Relaxed structures from a DFT study of AlH(N(CH3)3) adsorbed on Al/Co-terminated CoAl(110)

They can include metastable forms and reference structures, such as a clean host or a free molecule. Learned potentials proposed many of the starting structures, and made any amorphous part.

A slab (Al33C3Co32H10N), relaxed in rev-vdW-DF2 with the first 32 atoms held:
79
Lattice="9.8332 0 0 -3.2777 9.2708 0 0 0 25" pbc="T T F"
Al 0 0 6
Co 2.458 0 6
Al 4.917 0 6
Co 7.375 0 6
Co -0.819 2.318 6
Al 1.639 2.318 6
Co 4.097 2.318 6
Al 6.555 2.318 6
Al -1.639 4.635 6
Co 0.819 4.635 6
Al 3.278 4.635 6
Co 5.736 4.635 6
Co -2.458 6.953 6
Al 0 6.953 6
Co 2.458 6.953 6
Al 4.917 6.953 6
Co 0.819 1.159 8.007
Al 3.278 1.159 8.007
Co 5.736 1.159 8.007
Al 8.194 1.159 8.007
Al 0 3.477 8.007
Co 2.458 3.477 8.007
Al 4.917 3.477 8.007
Co 7.375 3.477 8.007
Co -0.819 5.794 8.007
Al 1.639 5.794 8.007
Co 4.097 5.794 8.007
Al 6.555 5.794 8.007
Al -1.639 8.112 8.007
Co 0.819 8.112 8.007
Al 3.278 8.112 8.007
Co 5.736 8.112 8.007
Co 2.446 0.002 9.999
Co 7.377 -0.001 9.998
Co -0.813 2.307 9.999
Al 1.639 2.317 10.028
Co 4.081 2.335 10.012
Al 6.557 2.317 10.012
Co 0.842 4.625 10.012
Al 3.287 4.648 10.024
Co 5.731 4.639 9.994
Al 8.186 4.641 10.017
Co 2.463 6.949 9.994
Co -2.459 6.955 9.998
Al -0.001 6.954 10.012
Al 4.919 6.956 10.023
Al 1.647 9.265 10.017
Al 6.546 9.257 10.016
Co 5.763 1.165 11.941
Co 7.346 3.474 11.942
Co -0.823 5.823 11.942
Co 4.109 5.812 11.95
Co 0.826 8.083 11.942
Al 3.344 1.093 12.041
Co 0.814 1.151 11.975
Al -0.084 3.519 12.04
Co 5.733 8.108 11.958
Co 2.481 3.509 12.074
Al 4.938 3.467 12.11
Al 1.624 5.811 12.11
Al 6.564 5.795 12.145
Al 3.275 8.121 12.145
Al 8.2 1.167 12.152
Al -1.634 8.12 12.153
H 2.713 3.788 13.584
Al 1.575 2.243 13.752
N 1.623 2.36 15.766
H 3.682 2.872 15.785
H 0.171 3.91 15.788
H 1.867 4.467 15.767
H 3.344 1.119 15.856
H 1.024 0.335 15.974
H -0.312 1.512 15.959
C 3.02 2.107 16.213
C 1.18 3.719 16.182
C 0.707 1.327 16.323
H 3.072 2.141 17.315
H 1.169 3.786 17.283
H 0.728 1.367 17.425

A slab (Al33C3Co32H10N), relaxed in rev-vdW-DF2 with the first 32 atoms held:
79
Lattice="9.8332 0 0 -3.2777 9.2708 0 0 0 25" pbc="T T F"
Al 0 0 6
Co 2.458 0 6
Al 4.917 0 6
Co 7.375 0 6
Co -0.819 2.318 6
Al 1.639 2.318 6
Co 4.097 2.318 6
Al 6.555 2.318 6
Al -1.639 4.635 6
Co 0.819 4.635 6
Al 3.278 4.635 6
Co 5.736 4.635 6
Co -2.458 6.953 6
Al 0 6.953 6
Co 2.458 6.953 6
Al 4.917 6.953 6
Co 0.819 1.159 8.007
Al 3.278 1.159 8.007
Co 5.736 1.159 8.007
Al 8.194 1.159 8.007
Al 0 3.477 8.007
Co 2.458 3.477 8.007
Al 4.917 3.477 8.007
Co 7.375 3.477 8.007
Co -0.819 5.794 8.007
Al 1.639 5.794 8.007
Co 4.097 5.794 8.007
Al 6.555 5.794 8.007
Al -1.639 8.112 8.007
Co 0.819 8.112 8.007
Al 3.278 8.112 8.007
Co 5.736 8.112 8.007
Al 0.002 0.003 10.023
Co 2.457 0.002 9.998
Al 4.916 0.002 10.012
Co -0.817 2.317 9.998
Al 1.629 2.304 10.017
Co 4.085 2.32 9.999
Al 6.563 2.312 10.017
Al -1.637 4.635 10.012
Co 0.826 4.625 9.999
Al 3.278 4.635 10.028
Co 5.72 4.653 10.012
Co 2.481 6.943 10.012
Al -0.008 6.959 10.017
Al 4.926 6.966 10.024
Co 7.37 6.957 9.994
Co 4.102 9.267 9.994
Co 5.742 1.131 11.942
Co 7.401 3.483 11.941
Co -0.85 5.792 11.943
Co 0.815 8.142 11.942
Co 5.747 8.13 11.95
Co 0.816 1.156 11.958
Al 4.981 3.412 12.042
Co 2.453 3.469 11.976
Al 1.554 5.838 12.039
Al 8.191 1.168 12.145
Co 4.12 5.827 12.073
Al 6.576 5.785 12.11
Al -1.631 8.113 12.145
Al 3.262 8.129 12.11
Al 3.282 1.168 12.154
Al 0.006 3.485 12.152
H 4.361 6.103 13.582
Al 3.209 4.567 13.752
N 3.255 4.689 15.766
H 5.34 5.079 15.784
H 1.897 6.32 15.789
H 3.622 6.778 15.775
H 4.901 3.35 15.859
H 2.537 2.702 15.966
H 1.274 3.957 15.961
C 4.635 4.356 16.214
C 2.891 6.069 16.185
C 2.282 3.709 16.32
H 4.689 4.389 17.315
H 2.881 6.134 17.286
H 2.308 3.743 17.422

A slab (Al33C3Co32H10N), relaxed in rev-vdW-DF2 with the first 32 atoms held:
79
Lattice="9.8332 0 0 -3.2777 9.2708 0 0 0 25" pbc="T T F"
Al 0 0 6
Co 2.458 0 6
Al 4.917 0 6
Co 7.375 0 6
Co -0.819 2.318 6
Al 1.639 2.318 6
Co 4.097 2.318 6
Al 6.555 2.318 6
Al -1.639 4.635 6
Co 0.819 4.635 6
Al 3.278 4.635 6
Co 5.736 4.635 6
Co -2.458 6.953 6
Al 0 6.953 6
Co 2.458 6.953 6
Al 4.917 6.953 6
Co 0.819 1.159 8.007
Al 3.278 1.159 8.007
Co 5.736 1.159 8.007
Al 8.194 1.159 8.007
Al 0 3.477 8.007
Co 2.458 3.477 8.007
Al 4.917 3.477 8.007
Co 7.375 3.477 8.007
Co -0.819 5.794 8.007
Al 1.639 5.794 8.007
Co 4.097 5.794 8.007
Al 6.555 5.794 8.007
Al -1.639 8.112 8.007
Co 0.819 8.112 8.007
Al 3.278 8.112 8.007
Co 5.736 8.112 8.007
Co 2.446 0.002 9.999
Co 7.377 -0.001 9.998
Co -0.813 2.307 9.999
Al 1.639 2.318 10.028
Co 4.08 2.335 10.012
Al 6.557 2.317 10.012
Co 0.842 4.625 10.012
Al 3.287 4.648 10.024
Co 5.731 4.639 9.994
Al 8.186 4.641 10.017
Co 2.463 6.949 9.994
Co -2.46 6.955 9.998
Al -0.001 6.955 10.012
Al 4.919 6.956 10.023
Al 1.647 9.265 10.017
Al 6.546 9.257 10.016
Co 5.764 1.165 11.941
Co 7.346 3.474 11.942
Co -0.823 5.822 11.942
Co 4.11 5.812 11.95
Co 0.827 8.083 11.942
Al 3.345 1.094 12.04
Co 0.814 1.151 11.976
Al -0.084 3.518 12.041
Co 5.733 8.108 11.958
Co 2.481 3.509 12.074
Al 4.938 3.467 12.11
Al 1.623 5.811 12.11
Al 6.565 5.795 12.145
Al 3.275 8.121 12.145
Al 8.2 1.166 12.153
Al -1.634 8.12 12.153
H 2.692 3.804 13.584
Al 1.583 2.238 13.753
H 3.492 1.262 15.819
N 1.662 2.339 15.766
H 3.665 3.038 15.761
H 0.075 3.748 15.827
H 1.712 4.459 15.773
H 1.258 0.267 15.972
H -0.183 1.314 15.981
C 3.083 2.213 16.191
C 1.105 3.649 16.198
C 0.855 1.224 16.33
H 3.147 2.241 17.291
H 1.111 3.713 17.299
H 0.888 1.261 17.431

A slab (Al33C3Co32H10N), relaxed in rev-vdW-DF2 with the first 32 atoms held:
79
Lattice="9.8332 0 0 -3.2777 9.2708 0 0 0 25" pbc="T T F"
Al 0 0 6
Co 2.458 0 6
Al 4.917 0 6
Co 7.375 0 6
Co -0.819 2.318 6
Al 1.639 2.318 6
Co 4.097 2.318 6
Al 6.555 2.318 6
Al -1.639 4.635 6
Co 0.819 4.635 6
Al 3.278 4.635 6
Co 5.736 4.635 6
Co -2.458 6.953 6
Al 0 6.953 6
Co 2.458 6.953 6
Al 4.917 6.953 6
Co 0.819 1.159 8.007
Al 3.278 1.159 8.007
Co 5.736 1.159 8.007
Al 8.194 1.159 8.007
Al 0 3.477 8.007
Co 2.458 3.477 8.007
Al 4.917 3.477 8.007
Co 7.375 3.477 8.007
Co -0.819 5.794 8.007
Al 1.639 5.794 8.007
Co 4.097 5.794 8.007
Al 6.555 5.794 8.007
Al -1.639 8.112 8.007
Co 0.819 8.112 8.007
Al 3.278 8.112 8.007
Co 5.736 8.112 8.007
Al 0.002 0 10.012
Al 4.916 0 10.028
Co 7.359 0.018 10.011
Al 1.631 2.324 10.017
Co 4.12 2.308 10.013
Al 6.565 2.331 10.024
Co 9.009 2.321 9.994
Al -1.637 4.639 10.023
Co 0.818 4.638 9.998
Al 3.277 4.637 10.012
Co 5.741 4.632 9.994
Al -0.01 6.939 10.017
Al 4.925 6.947 10.017
Co -2.456 6.952 9.998
Co 2.446 6.955 9.998
Co -0.813 9.261 10
Co 0.79 1.156 11.942
Co 2.454 3.506 11.942
Co 7.387 3.495 11.95
Co 4.104 5.766 11.942
Co 5.763 8.118 11.941
Al 3.194 1.202 12.044
Co -0.823 5.791 11.958
Al 3.344 8.047 12.037
Co 0.814 8.105 11.976
Al 8.215 1.15 12.108
Co 5.759 1.191 12.074
Al 0.009 3.478 12.145
Al 4.901 3.494 12.111
Al 6.553 5.803 12.146
Al 1.644 5.803 12.153
Al -1.633 8.12 12.152
H 5.992 1.473 13.582
Al 1.582 9.194 13.753
H 7.055 0.52 15.704
H 3.465 8.033 15.72
H 5.223 2.09 15.816
N 1.726 9.252 15.766
H 3.538 1.508 15.924
H 1.161 7.214 15.938
H -0.187 8.375 16.03
C 3.147 9.001 16.133
C 4.571 1.32 16.249
C 0.852 8.191 16.334
H 3.252 8.991 17.231
H 4.626 1.355 17.35
H 0.93 8.195 17.434

A slab (Al33C3Co32H10N), relaxed in rev-vdW-DF2 with the first 32 atoms held:
79
Lattice="9.8332 0 0 -3.2777 9.2708 0 0 0 25" pbc="T T F"
Al 0 0 6
Co 2.458 0 6
Al 4.917 0 6
Co 7.375 0 6
Co -0.819 2.318 6
Al 1.639 2.318 6
Co 4.097 2.318 6
Al 6.555 2.318 6
Al -1.639 4.635 6
Co 0.819 4.635 6
Al 3.278 4.635 6
Co 5.736 4.635 6
Co -2.458 6.953 6
Al 0 6.953 6
Co 2.458 6.953 6
Al 4.917 6.953 6
Co 0.819 1.159 8.007
Al 3.278 1.159 8.007
Co 5.736 1.159 8.007
Al 8.194 1.159 8.007
Al 0 3.477 8.007
Co 2.458 3.477 8.007
Al 4.917 3.477 8.007
Co 7.375 3.477 8.007
Co -0.819 5.794 8.007
Al 1.639 5.794 8.007
Co 4.097 5.794 8.007
Al 6.555 5.794 8.007
Al -1.639 8.112 8.007
Co 0.819 8.112 8.007
Al 3.278 8.112 8.007
Co 5.736 8.112 8.007
Al 4.927 0.014 10.017
Co 7.373 0.001 9.998
Al 9.825 0.006 10.016
Al 1.639 2.317 10.012
Co 4.098 2.316 9.998
Al 6.553 2.314 10.023
Co 9.009 2.321 9.994
Co 0.797 4.646 10.014
Al 3.285 4.63 10.018
Co 5.741 4.632 9.994
Al 8.185 4.622 10.024
Co -2.442 6.936 10.01
Al 0 6.953 10.028
Co 2.452 6.963 10.001
Al 4.915 6.954 10.012
Co -0.807 9.269 9.997
Co 0.813 1.187 11.942
Co 2.462 3.447 11.942
Co 7.363 3.458 11.95
Co 4.127 5.797 11.942
Co 5.709 8.106 11.941
Co 5.739 1.162 11.958
Al 1.723 5.752 12.047
Co 0.824 8.119 11.977
Al -1.705 8.177 12.034
Al 8.197 1.15 12.146
Al 0.015 3.459 12.112
Al 4.908 3.476 12.145
Co -0.843 5.762 12.074
Al 6.535 5.803 12.108
Al 3.273 1.149 12.154
Al 3.272 8.104 12.152
H -1.085 5.487 13.582
Al 0.055 7.032 13.754
H -2.215 6.571 15.646
H -1.821 8.312 15.648
N -0.142 7.015 15.764
H -0.461 4.921 15.855
H 0.507 9.029 15.91
H 1.247 5.426 15.992
C -1.56 7.336 16.084
H 1.799 7.815 16.071
C 0.216 5.67 16.287
C 0.76 8.05 16.337
H -1.697 7.367 17.178
H 0.133 5.662 17.386
H 0.648 8.074 17.434
